Relaxed surfaces of TlGa31O48 (P1)

Miller indices refer to the conventional cell with roughly a = 10.2 Å, b = 10.2 Å, c = 10.2 Å, alpha = 119.9°, beta = 88.4°, gamma = 60.1°. A slab's termination, or an adsorbate's site, needn't be the most stable one. Unless it was free, the lattice is the bulk crystal's, which may come from another functional.

A (111) slab (62 Ga, 96 O and 2 Tl atoms), relaxed in r2SCAN with the first 64 atoms held:
160
Lattice="10.3103 0 0 0.2793 14.3761 0 0 0 24.6056" pbc="T T F"
O 5.68 1.061 10.484
O 7.312 4.65 10.494
O 5.811 8.263 10.509
O 7.448 11.786 10.508
Tl 9.087 1.012 10.83
Ga 6.439 2.811 10.865
Ga 6.569 6.408 10.88
Ga 6.655 9.971 10.87
Ga 6.654 13.524 10.865
Ga 1.247 2.614 11.014
Ga 9.227 4.663 10.988
Ga 1.273 6.205 11
Ga 9.316 8.188 10.968
Ga 1.368 9.763 11.032
Ga 9.373 11.765 10.993
Ga 3.872 0.784 11.114
Ga 3.921 4.397 11.137
Ga 3.999 7.967 11.104
Ga 4.067 11.587 11.133
Ga 1.443 13.368 11.053
O 3.143 2.545 11.505
O 4.759 6.115 11.516
O 3.291 9.722 11.528
O 4.889 13.293 11.528
O 9.69 6.461 11.748
O 0.906 4.366 11.795
O 1.066 11.49 11.826
O 9.903 13.517 11.783
O 7.897 8.981 12.034
O 7.622 1.926 12.128
O 2.497 7.16 12.192
O 5.485 3.623 12.346
O 5.663 10.78 12.334
O 2.664 14.335 12.272
O 0.279 8.944 12.539
O 0.173 1.826 12.589
O 7.3 13.613 12.73
O 8.64 4.318 12.804
O 7.13 6.411 12.765
O 8.779 11.469 12.806
O 3.233 4.614 13.031
O 4.746 1.017 13.064
O 3.4 11.825 13.052
O 4.891 8.183 13.15
Ga 3.999 2.773 13.446
Ga 4.084 6.296 13.376
Ga 4.152 9.985 13.408
Ga 4.217 13.551 13.431
Ga 6.896 11.739 13.539
Ga 6.647 0.979 13.557
Ga 9.005 2.592 13.607
Ga 6.744 4.552 13.558
Ga 9.084 6.143 13.567
Ga 6.83 8.164 13.559
Ga 9.161 9.752 13.588
Ga 9.245 13.321 13.582
Ga 1.371 0.785 13.719
Ga 1.432 4.335 13.686
Ga 1.489 7.932 13.697
Ga 1.608 11.543 13.706
O 2.209 2.481 14.106
O 0.644 6.072 14.064
O 2.375 9.632 14.129
O 0.844 13.304 14.091
O 10.357 3.714 7.218
O 10.446 10.889 7.269
O 4.992 1.746 7.463
O 5.078 8.914 7.479
O 3.335 4.436 7.587
O 7.992 5.296 7.616
O 3.397 11.547 7.612
O 8.104 12.326 7.583
O 1.899 6.482 7.705
O 2.01 13.638 7.708
O 9.894 8.114 7.919
O 9.741 0.891 8.049
Ga 1.414 4.565 8.068
Ga 1.514 11.711 8.106
Ga 9.206 2.77 8.206
Ga 9.309 9.912 8.256
Ga 9.226 13.535 8.312
Ga 3.825 2.811 8.357
Ga 9.112 6.462 8.397
Ga 3.908 9.939 8.413
Ga 1.383 0.873 8.534
Ga 3.635 6.101 8.516
Ga 1.451 8.071 8.527
Ga 3.731 13.23 8.508
Ga 6.026 0.826 8.598
Ga 6.676 4.546 8.615
Ga 6.224 8.117 8.614
Ga 6.738 11.679 8.596
O 7.36 2.679 8.688
O 5.599 6.196 8.734
O 7.432 9.798 8.68
O 5.653 13.295 8.655
O 1.944 2.701 8.908
O 2 9.896 9.01
O 3.328 0.593 9.318
O 3.413 7.833 9.326
O 10.316 5.474 9.469
O 10.4 12.614 9.483
O 7.897 14.312 9.514
O 5.04 3.636 9.677
O 7.982 7.286 9.741
O 5.162 10.801 9.682
O 2.674 5.267 10.035
O 9.715 2.993 10.126
O 2.788 12.437 10.058
O 9.711 10.014 10.21
O 0.916 0.757 10.338
O 0.862 7.944 10.306
O 7.33 10.027 14.241
O 8.574 0.744 14.321
O 7.109 2.844 14.319
O 8.822 7.93 14.338
O 5.362 5.49 14.485
O 5.526 12.672 14.495
O 10.287 3.516 14.715
O 2.892 7.01 14.849
O 10.499 10.655 14.819
O 3.203 14.323 14.892
O 8.055 5.348 15.114
O 8.223 12.513 15.075
O 4.801 10.1 15.221
O 4.457 2.976 15.264
O 6.407 8.01 15.544
O 6.001 0.859 15.653
O 2.614 11.814 15.704
O 0.572 0.752 15.902
Ga 1.415 6.199 15.922
O 0.758 8.105 15.893
Ga 1.763 9.954 15.947
Ga 2.586 2.785 15.981
O 2.638 4.65 16.047
Ga 6.816 9.824 16.025
Ga 4.58 11.8 16.015
Ga 1.49 13.357 15.992
Ga 6.653 2.622 16.125
Ga 9.321 4.272 16.132
Ga 4.584 4.767 16.066
Ga 4.16 0.568 16.238
Ga 9.371 11.488 16.195
Ga 9.073 0.839 16.285
Ga 9.228 8.037 16.304
Tl 4.174 8.149 16.427
Ga 6.848 6.265 16.471
Ga 6.862 13.301 16.499
O 8.511 2.623 16.643
O 8.649 9.824 16.639
O 6.369 11.406 16.824
O 6.212 4.223 16.863
O 0.134 5.422 16.922
O 0.346 12.377 17.036
O 4.964 13.384 17.016
O 5.004 6.339 17.077
O 3.086 1.634 17.227
O 2.843 9.467 17.299
O 8.26 14.166 17.261
O 8.193 7.056 17.38
